Relaxed structures from a DFT study of F2 adsorbed on dried amorphous SiO2, with strained, exposed Si and 1.4 free OH per nm²

They can include metastable forms and reference structures, such as a clean host or a free molecule. Learned potentials proposed many of the starting structures, and made any amorphous part.

A slab (F2H8O58Si29), relaxed in r2SCAN+rVV10 with the first 34 atoms held:
97
Lattice="12.0481 0 0 -0.1842 12.0409 0 0 0 27" pbc="T T F"
H 6.495 8.504 5
H 1.397 2.37 5.221
H 5.891 4.253 5.189
H 11.44 11.547 5.236
O 0.269 11.591 5.618
O 0.771 2.226 5.933
O 8.161 3.645 6.092
H 10.633 4.226 6.212
Si 6.606 3.958 6.436
Si 6.571 8.685 6.449
Si 0.771 0.764 6.654
O 7.192 10.182 6.744
H 2.94 4.14 6.884
Si 9.444 3.98 7.027
O 5.941 2.668 7.147
O 7.549 7.546 7.092
O 5.076 8.57 7.086
O 2.237 0.405 7.21
O 6.488 5.182 7.481
O 9.145 0.083 7.704
O 11.695 0.874 7.784
O 9.067 5.368 7.81
O 3.884 10.753 7.875
O 9.703 2.679 7.951
Si 7.654 6.183 7.968
Si 7.948 10.878 8
Si 3.326 0.06 8.346
Si 10.2 1.178 8.301
Si 4.285 9.267 8.312
O 8.806 9.659 8.647
O 2.967 8.441 8.835
O 6.863 11.426 9.101
O 5.329 9.28 9.562
O 2.308 11.819 9.685
Si 2.981 4.294 8.356
O 3.072 5.887 8.524
Si 5.342 2.505 8.634
O 4.484 1.142 8.651
O 4.338 3.699 9.005
O 1.749 3.642 9.208
O 6.595 2.64 9.646
O 7.388 6.405 9.551
Si 2.861 7.041 9.605
O 10.464 1.072 9.869
O 1.409 6.796 10.281
Si 9.11 9.527 10.277
O 9.175 3.244 10.531
O 4.102 7.126 10.664
O 10.525 10.166 10.726
Si 7.07 11.624 10.682
Si 7.74 2.517 10.754
Si 1.372 3.323 10.766
O 9.014 7.996 10.783
O 8.118 0.937 10.861
Si 10.459 2.297 10.918
O 11.813 3.155 10.874
Si 7.739 7.007 11.01
Si 5.053 8.425 10.957
O 7.953 10.338 11.085
Si 2.029 0.295 11.161
O 2.096 1.934 11.229
O 6.457 7.873 11.527
O 0.312 11.915 11.496
O 5.79 11.927 11.64
O 1.774 4.626 11.683
Si 1.204 6.167 11.769
O 4.315 9.39 12.013
Si 11.335 10.762 12.009
O 8.069 5.894 12.139
O 7.236 2.978 12.188
F 4.671 5.127 12.202
O 10.213 1.601 12.337
O 2.823 11.637 12.254
O 11.738 6.118 12.352
O 0.221 9.56 12.564
O 1.941 7.31 12.688
F 4.645 4.003 13.048
Si 3.607 10.437 13.025
O 10.25 11.333 13.136
Si 9.325 0.527 13.222
Si 6.255 0.085 13.274
O 7.688 11.716 13.317
Si 1.197 8.58 13.421
Si 7.53 2.655 13.752
Si 8.246 5.693 13.76
O 2.468 9.561 13.869
O 4.853 11.174 13.862
O 6.248 1.584 13.977
Si 11.397 6.355 13.95
O 9.787 6.153 14.104
O 8.812 1.747 14.243
O 7.845 4.174 14.281
H 7.221 7.572 14.42
O 0.083 7.786 14.366
O 7.215 6.627 14.582
O 0.094 5.258 14.883
H 11.711 4.41 15.007

A slab (F2H8O58Si29), relaxed in r2SCAN+rVV10 with the first 34 atoms held:
97
Lattice="12.0481 0 0 -0.1842 12.0409 0 0 0 27" pbc="T T F"
H 6.495 8.504 5
H 1.397 2.37 5.221
H 5.891 4.253 5.189
H 11.44 11.547 5.236
O 0.269 11.591 5.618
O 0.771 2.226 5.933
O 8.161 3.645 6.092
H 10.633 4.226 6.212
Si 6.606 3.958 6.436
Si 6.571 8.685 6.449
Si 0.771 0.764 6.654
O 7.192 10.182 6.744
H 2.94 4.14 6.884
Si 9.444 3.98 7.027
O 5.941 2.668 7.147
O 7.549 7.546 7.092
O 5.076 8.57 7.086
O 2.237 0.405 7.21
O 6.488 5.182 7.481
O 9.145 0.083 7.704
O 11.695 0.874 7.784
O 9.067 5.368 7.81
O 3.884 10.753 7.875
O 9.703 2.679 7.951
Si 7.654 6.183 7.968
Si 7.948 10.878 8
Si 3.326 0.06 8.346
Si 10.2 1.178 8.301
Si 4.285 9.267 8.312
O 8.806 9.659 8.647
O 2.967 8.441 8.835
O 6.863 11.426 9.101
O 5.329 9.28 9.562
O 2.308 11.819 9.685
Si 2.982 4.294 8.356
O 3.073 5.886 8.524
Si 5.342 2.504 8.634
O 4.484 1.141 8.651
O 4.338 3.697 9.006
O 1.749 3.64 9.206
O 6.598 2.636 9.643
O 7.392 6.403 9.552
Si 2.864 7.041 9.606
O 10.463 1.075 9.869
O 1.409 6.795 10.279
Si 9.111 9.525 10.276
O 9.173 3.243 10.543
O 4.098 7.125 10.669
O 10.528 10.162 10.723
Si 7.07 11.622 10.682
Si 7.737 2.516 10.758
Si 1.374 3.322 10.765
O 9.015 7.995 10.784
O 8.118 0.936 10.869
Si 10.461 2.296 10.922
O 11.814 3.158 10.878
Si 7.739 7.007 11.012
Si 5.051 8.422 10.957
O 7.956 10.338 11.085
Si 2.027 0.292 11.161
O 2.094 1.931 11.229
O 6.457 7.873 11.525
O 0.309 11.913 11.493
O 5.791 11.925 11.64
O 1.787 4.626 11.679
Si 1.21 6.164 11.765
O 4.318 9.39 12.015
Si 11.336 10.758 12.006
O 8.069 5.895 12.143
O 7.215 2.978 12.188
O 10.221 1.592 12.337
O 11.744 6.111 12.349
O 2.816 11.631 12.254
O 0.223 9.557 12.562
O 1.944 7.307 12.688
Si 3.607 10.436 13.025
O 10.249 11.323 13.135
Si 9.326 0.518 13.218
Si 6.255 0.083 13.275
O 7.688 11.709 13.32
Si 1.198 8.577 13.418
Si 7.532 2.649 13.749
Si 8.256 5.688 13.763
Si 11.407 6.348 13.947
O 2.47 9.556 13.871
O 4.844 11.187 13.86
O 6.253 1.579 13.982
O 9.798 6.145 14.103
O 8.816 1.742 14.235
O 7.852 4.166 14.276
O 0.087 7.781 14.364
H 7.29 7.565 14.531
O 7.233 6.611 14.602
O 0.107 5.253 14.88
H 11.731 4.401 14.995
F 4.923 8.614 15.202
F 6.162 9.146 15.578

A slab (F2H8O58Si29), relaxed in r2SCAN+rVV10 with the first 34 atoms held:
97
Lattice="12.0481 0 0 -0.1842 12.0409 0 0 0 27" pbc="T T F"
H 6.495 8.504 5
H 1.397 2.37 5.221
H 5.891 4.253 5.189
H 11.44 11.547 5.236
O 0.269 11.591 5.618
O 0.771 2.226 5.933
O 8.161 3.645 6.092
H 10.633 4.226 6.212
Si 6.606 3.958 6.436
Si 6.571 8.685 6.449
Si 0.771 0.764 6.654
O 7.192 10.182 6.744
H 2.94 4.14 6.884
Si 9.444 3.98 7.027
O 5.941 2.668 7.147
O 7.549 7.546 7.092
O 5.076 8.57 7.086
O 2.237 0.405 7.21
O 6.488 5.182 7.481
O 9.145 0.083 7.704
O 11.695 0.874 7.784
O 9.067 5.368 7.81
O 3.884 10.753 7.875
O 9.703 2.679 7.951
Si 7.654 6.183 7.968
Si 7.948 10.878 8
Si 3.326 0.06 8.346
Si 10.2 1.178 8.301
Si 4.285 9.267 8.312
O 8.806 9.659 8.647
O 2.967 8.441 8.835
O 6.863 11.426 9.101
O 5.329 9.28 9.562
O 2.308 11.819 9.685
Si 3.09 4.313 8.33
O 3.152 5.903 8.502
Si 5.372 2.486 8.629
O 4.472 1.152 8.662
O 4.436 3.729 9.014
O 1.873 3.612 9.128
O 6.688 2.546 9.548
O 7.34 6.399 9.543
Si 2.862 7.034 9.589
O 10.433 1.148 9.894
O 1.385 6.756 10.2
Si 9.084 9.455 10.259
O 11.793 3.377 10.458
Si 1.356 3.354 10.638
O 10.533 10.052 10.598
O 9.122 3.243 10.701
O 4.059 7.133 10.687
Si 7.106 11.574 10.713
Si 7.711 2.438 10.763
O 8.961 7.935 10.791
O 8.137 0.885 10.918
Si 10.546 2.451 10.85
Si 7.663 6.972 11.021
Si 5 8.439 10.971
Si 1.943 0.299 11.105
O 7.986 10.296 11.117
O 1.94 1.933 11.192
O 0.244 11.852 11.281
O 6.403 7.872 11.542
O 1.761 4.604 11.616
Si 1.141 6.122 11.68
Si 11.32 10.706 11.843
O 5.883 11.741 11.789
O 4.208 9.401 12.009
O 6.935 2.85 12.096
O 7.957 5.816 12.119
O 11.661 6.037 12.227
O 2.635 11.598 12.237
O 10.842 2 12.37
O 0.135 9.502 12.479
O 1.836 7.255 12.631
O 10.293 11.453 12.88
Si 3.373 10.378 13.012
Si 10.241 0.928 13.413
Si 1.049 8.494 13.362
Si 5.82 11.9 13.431
Si 7.46 2.419 13.568
O 8.731 1.413 13.694
Si 8.208 5.469 13.707
Si 11.333 6.219 13.837
O 2.287 9.473 13.854
O 7.113 10.909 13.856
O 4.456 11.188 13.939
O 6.244 1.372 14.017
O 9.743 5.949 14.022
O 7.92 3.89 14.133
O -0.074 7.688 14.268
O 7.176 6.281 14.645
H 7.165 7.239 14.605
O 0.12 5.155 14.726
F 11.041 1.081 14.761
H 11.848 4.254 14.802
F 7.157 11.053 15.296

A slab (F2H8O58Si29), relaxed in r2SCAN+rVV10 with the first 34 atoms held:
97
Lattice="12.0481 0 0 -0.1842 12.0409 0 0 0 27" pbc="T T F"
H 6.495 8.504 5
H 1.397 2.37 5.221
H 5.891 4.253 5.189
H 11.44 11.547 5.236
O 0.269 11.591 5.618
O 0.771 2.226 5.933
O 8.161 3.645 6.092
H 10.633 4.226 6.212
Si 6.606 3.958 6.436
Si 6.571 8.685 6.449
Si 0.771 0.764 6.654
O 7.192 10.182 6.744
H 2.94 4.14 6.884
Si 9.444 3.98 7.027
O 5.941 2.668 7.147
O 7.549 7.546 7.092
O 5.076 8.57 7.086
O 2.237 0.405 7.21
O 6.488 5.182 7.481
O 9.145 0.083 7.704
O 11.695 0.874 7.784
O 9.067 5.368 7.81
O 3.884 10.753 7.875
O 9.703 2.679 7.951
Si 7.654 6.183 7.968
Si 7.948 10.878 8
Si 3.326 0.06 8.346
Si 10.2 1.178 8.301
Si 4.285 9.267 8.312
O 8.806 9.659 8.647
O 2.967 8.441 8.835
O 6.863 11.426 9.101
O 5.329 9.28 9.562
O 2.308 11.819 9.685
Si 2.876 4.244 8.375
O 2.922 5.844 8.524
Si 5.321 2.533 8.628
O 4.496 1.14 8.661
O 4.257 3.677 9.005
O 1.649 3.55 9.241
O 7.433 6.473 9.542
O 6.617 2.772 9.568
Si 2.877 7.024 9.602
O 10.264 1.019 9.903
Si 9.337 9.597 10.186
O 1.481 6.808 10.396
O 10.885 9.979 10.421
O 4.203 7.037 10.553
Si 7.18 11.619 10.666
Si 1.285 3.193 10.813
O 9.075 8.125 10.77
Si 7.532 2.663 10.883
O 9.089 3.163 10.882
Si 5.061 8.384 10.916
Si 7.799 7.153 10.961
O 8.449 10.685 10.996
O 7.704 1.081 11.096
Si 10.315 2.088 11.125
O 11.742 2.876 11.057
Si 2.133 0.238 11.203
O 2.129 1.872 11.277
O 6.51 7.985 11.489
O 0.439 11.79 11.529
O 1.704 4.514 11.69
O 5.991 11.299 11.708
Si 1.283 6.088 11.84
Si 11.614 10.454 11.799
O 4.174 9.224 11.953
O 6.73 3.397 12.072
O 8.212 6.078 12.083
O 0.574 9.277 12.25
O 2.975 11.593 12.273
O 11.82 6.136 12.437
O 10.026 1.26 12.502
O 2.12 7.094 12.832
O 10.463 10.782 12.909
Si 3.675 10.316 13.026
Si 6.269 11.66 13.29
Si 1.401 8.464 13.396
Si 9.456 11.974 13.385
O 7.882 11.469 13.521
Si 6.953 3.452 13.668
Si 8.431 6.001 13.684
O 6.128 1.156 13.855
O 2.552 9.504 13.923
O 4.979 10.838 13.904
Si 11.512 6.472 14.018
O 8.176 4.427 14.077
O 7.342 1.926 14.197
O 9.899 6.487 14.154
F 5.622 3.946 14.328
O 7.316 6.955 14.361
O 0.233 7.879 14.391
F 10.041 0.297 14.862
O 0.099 5.368 15.015
H 11.712 4.519 15.108
H 7.397 7.197 15.284

A slab (F2H8O58Si29), relaxed in r2SCAN+rVV10 with the first 34 atoms held:
97
Lattice="12.0481 0 0 -0.1842 12.0409 0 0 0 27" pbc="T T F"
H 6.495 8.504 5
H 1.397 2.37 5.221
H 5.891 4.253 5.189
H 11.44 11.547 5.236
O 0.269 11.591 5.618
O 0.771 2.226 5.933
O 8.161 3.645 6.092
H 10.633 4.226 6.212
Si 6.606 3.958 6.436
Si 6.571 8.685 6.449
Si 0.771 0.764 6.654
O 7.192 10.182 6.744
H 2.94 4.14 6.884
Si 9.444 3.98 7.027
O 5.941 2.668 7.147
O 7.549 7.546 7.092
O 5.076 8.57 7.086
O 2.237 0.405 7.21
O 6.488 5.182 7.481
O 9.145 0.083 7.704
O 11.695 0.874 7.784
O 9.067 5.368 7.81
O 3.884 10.753 7.875
O 9.703 2.679 7.951
Si 7.654 6.183 7.968
Si 7.948 10.878 8
Si 3.326 0.06 8.346
Si 10.2 1.178 8.301
Si 4.285 9.267 8.312
O 8.806 9.659 8.647
O 2.967 8.441 8.835
O 6.863 11.426 9.101
O 5.329 9.28 9.562
O 2.308 11.819 9.685
Si 2.876 4.245 8.375
O 2.925 5.845 8.524
Si 5.32 2.533 8.627
O 4.495 1.14 8.661
O 4.257 3.677 9.005
O 1.649 3.554 9.241
O 7.428 6.474 9.542
O 6.616 2.772 9.566
Si 2.873 7.024 9.602
O 10.267 1.019 9.903
Si 9.333 9.594 10.188
O 1.478 6.809 10.395
O 10.88 9.979 10.423
O 4.199 7.038 10.556
Si 7.178 11.619 10.666
Si 1.286 3.197 10.814
O 9.068 8.122 10.77
Si 7.538 2.661 10.875
O 9.092 3.165 10.872
Si 5.058 8.384 10.914
Si 7.796 7.146 10.964
O 8.441 10.677 10.999
O 7.714 1.08 11.088
Si 10.318 2.09 11.123
O 11.743 2.88 11.054
Si 2.131 0.241 11.201
O 2.13 1.876 11.275
O 6.501 7.972 11.5
O 0.435 11.795 11.524
O 1.703 4.519 11.691
O 5.987 11.314 11.709
Si 1.28 6.093 11.841
Si 11.612 10.459 11.798
O 4.179 9.226 11.956
O 6.737 3.386 12.07
O 8.201 6.071 12.086
O 0.577 9.284 12.246
O 2.973 11.596 12.27
O 11.819 6.147 12.438
O 10.024 1.268 12.502
O 2.122 7.099 12.831
O 10.461 10.79 12.906
Si 3.675 10.322 13.025
Si 6.266 11.67 13.292
Si 1.4 8.47 13.393
Si 9.456 11.982 13.387
O 7.879 11.486 13.518
Si 6.975 3.454 13.66
Si 8.427 6.002 13.695
O 6.114 1.166 13.855
O 2.555 9.507 13.921
O 4.978 10.842 13.902
Si 11.492 6.494 14.015
O 8.211 4.414 14.06
O 9.882 6.54 14.126
O 7.322 1.934 14.221
F 5.658 4.028 14.301
O 0.233 7.89 14.388
H 6.452 6.708 14.502
O 7.384 6.935 14.502
F 10.043 0.306 14.863
O 0.054 5.381 15.016
H 11.62 4.564 15.16

A slab (H8O58Si29), relaxed in r2SCAN+rVV10 with the first 34 atoms held:
95
Lattice="12.0481 0 0 -0.1842 12.0409 0 0 0 27" pbc="T T F"
H 6.495 8.504 5
H 1.397 2.37 5.221
H 5.891 4.253 5.189
H 11.44 11.547 5.236
O 0.269 11.591 5.618
O 0.771 2.226 5.933
O 8.161 3.645 6.092
H 10.633 4.226 6.212
Si 6.606 3.958 6.436
Si 6.571 8.685 6.449
Si 0.771 0.764 6.654
O 7.192 10.182 6.744
H 2.94 4.14 6.884
Si 9.444 3.98 7.027
O 5.941 2.668 7.147
O 7.549 7.546 7.092
O 5.076 8.57 7.086
O 2.237 0.405 7.21
O 6.488 5.182 7.481
O 9.145 0.083 7.704
O 11.695 0.874 7.784
O 9.067 5.368 7.81
O 3.884 10.753 7.875
O 9.703 2.679 7.951
Si 7.654 6.183 7.968
Si 7.948 10.878 8
Si 3.326 0.06 8.346
Si 10.2 1.178 8.301
Si 4.285 9.267 8.312
O 8.806 9.659 8.647
O 2.967 8.441 8.835
O 6.863 11.426 9.101
O 5.329 9.28 9.562
O 2.308 11.819 9.685
Si 2.869 4.223 8.378
O 2.887 5.827 8.51
Si 5.335 2.534 8.64
O 4.502 1.135 8.663
O 4.259 3.674 9.003
O 1.648 3.502 9.241
O 7.469 6.54 9.53
O 6.643 2.731 9.564
Si 2.872 7.008 9.589
O 10.238 0.995 9.888
Si 9.388 9.61 10.159
O 10.942 9.944 10.337
O 1.493 6.792 10.408
O 4.219 7.003 10.505
Si 7.091 11.686 10.65
Si 1.269 3.151 10.816
O 9.054 3.106 10.934
O 8.987 8.253 10.857
Si 5.043 8.356 10.904
Si 7.448 2.726 10.984
Si 7.782 7.151 10.995
O 8.599 10.915 11.023
Si 10.283 2.057 11.121
O 11.722 2.817 11.066
Si 2.148 0.206 11.215
O 7.577 1.097 11.171
O 2.106 1.832 11.297
O 6.476 7.963 11.514
O 0.463 11.706 11.534
O 1.685 4.472 11.678
Si 11.703 10.332 11.741
O 6.027 11.134 11.697
Si 1.282 6.045 11.841
O 4.106 9.173 11.914
O 8.278 6.072 12.039
O 6.611 3.496 12.068
O 0.639 9.155 12.175
O 2.986 11.553 12.276
O 10.001 1.029 12.39
O 11.815 6.124 12.407
Si 9.214 11.583 12.591
O 10.463 10.583 12.803
O 2.145 7.007 12.854
Si 3.651 10.25 13.022
Si 6.245 11.563 13.299
Si 1.416 8.373 13.397
O 7.891 11.293 13.477
Si 8.431 5.842 13.664
O 6.158 1.031 13.837
Si 6.716 3.534 13.817
O 7.368 1.87 13.944
O 8.306 4.26 13.926
O 2.529 9.451 13.922
O 4.969 10.721 13.888
Si 11.452 6.445 13.989
O 9.856 6.513 14.097
O 7.307 6.72 14.438
O 0.215 7.841 14.361
H 6.519 6.214 14.675
O 0.021 5.311 14.963
H 11.501 4.586 15.231
